Relaxed structures: KNaLiAu3P2

In KNaLiAu3P2, every Au atom was replaced by Cu or Ag. Each began in the structure of KNaLiAu3P2, and the atoms and the lattice relaxed within its symmetry.

KNaLiAu3P2 (R3m), unstable to distortion according to a learned potential, relaxed in r2SCAN (VASP):
{"group": "R3m", "cell": {"a": 5.824, "c": 18.242}, "sites": [["Au", "9b", 0.1667, 0.3334, 0.8316], ["K", "3a", 0, 0, 0.9979], ["Li", "3a", 0, 0, 0.5957], ["Na", "3a", 0, 0, 0.4162], ["P", "3a", 0, 0, 0.2591], ["P", "3a", 0, 0, 0.7362]]}

KNaLiAu3P2 (R3m), unstable to distortion according to a learned potential, relaxed in vdW-DF-cx (SIESTA):
{"group": "R3m", "cell": {"a": 5.738, "c": 18.376}, "sites": [["Au", "9b", 0.167, 0.334, 0.8336], ["K", "3a", 0, 0, 0.0011], ["Li", "3a", 0, 0, 0.4125], ["Na", "3a", 0, 0, 0.5824], ["P", "3a", 0, 0, 0.2668], ["P", "3a", 0, 0, 0.7364]]}

KNaLiCu3P2 (R3m), relaxed in PBEsol (VASP):
{"group": "R3m", "cell": {"a": 5.137, "c": 19.107}, "sites": [["Cu", "9b", 0.0005, 0.5003, 0.5012], ["K", "3a", 0, 0, 0.9991], ["Li", "3a", 0, 0, 0.585], ["Na", "3a", 0, 0, 0.4109], ["P", "3a", 0, 0, 0.255], ["P", "3a", 0, 0, 0.7463]]}

KNaLiCu3P2 (R3m), relaxed in vdW-DF-cx (SIESTA):
{"group": "R3m", "cell": {"a": 5.146, "c": 19.118}, "sites": [["Cu", "9b", 0.167, 0.3341, 0.8322], ["K", "3a", 0, 0, 0.0009], ["Li", "3a", 0, 0, 0.4156], ["Na", "3a", 0, 0, 0.5878], ["P", "3a", 0, 0, 0.2562], ["P", "3a", 0, 0, 0.7428]]}

KNaLiAg3P2 (R3m), unstable to distortion according to a learned potential, relaxed in PBEsol (VASP):
{"group": "R3m", "cell": {"a": 5.597, "c": 19.11}, "sites": [["Ag", "9b", 0.0002, 0.5001, 0.4988], ["K", "3a", 0, 0, 0.9981], ["Li", "3a", 0, 0, 0.5995], ["Na", "3a", 0, 0, 0.4098], ["P", "3a", 0, 0, 0.26], ["P", "3a", 0, 0, 0.7362]]}

KNaLiAg3P2 (R3m), unstable to distortion according to a learned potential, relaxed in vdW-DF-cx (SIESTA):
{"group": "R3m", "cell": {"a": 5.589, "c": 19.275}, "sites": [["Ag", "9b", 0.0004, 0.5002, 0.4995], ["K", "3a", 0, 0, 0.9984], ["Li", "3a", 0, 0, 0.5941], ["Na", "3a", 0, 0, 0.4118], ["P", "3a", 0, 0, 0.2626], ["P", "3a", 0, 0, 0.7345]]}

KNaLiAg3P2 (R3m), held on the lattice of KNaLiAu3P2, relaxed in r2SCAN (VASP):
{"group": "R3m", "cell": {"a": 5.824, "c": 18.238}, "sites": [["Ag", "9b", 0.0001, 0.5, 0.5017], ["K", "3a", 0, 0, 0.0021], ["Li", "3a", 0, 0, 0.4007], ["Na", "3a", 0, 0, 0.5877], ["P", "3a", 0, 0, 0.2648], ["P", "3a", 0, 0, 0.7397]]}

KNaLiAg3P2 (R3m), held on the lattice of KNaLiAu3P2, relaxed in PBEsol (VASP):
{"group": "R3m", "cell": {"a": 5.738, "c": 18.246}, "sites": [["Ag", "9b", 0.1668, 0.3335, 0.8348], ["K", "3a", 0, 0, 0.0019], ["Li", "3a", 0, 0, 0.4025], ["Na", "3a", 0, 0, 0.5871], ["P", "3a", 0, 0, 0.2651], ["P", "3a", 0, 0, 0.7392]]}

KNaLiAg3P2 (R3m), held on the lattice of KNaLiAu3P2, relaxed in vdW-DF-cx (SIESTA):
{"group": "R3m", "cell": {"a": 5.739, "c": 18.38}, "sites": [["Ag", "9b", 0.1669, 0.3339, 0.8342], ["K", "3a", 0, 0, 0.0017], ["Li", "3a", 0, 0, 0.4067], ["Na", "3a", 0, 0, 0.5851], ["P", "3a", 0, 0, 0.2671], ["P", "3a", 0, 0, 0.7367]]}
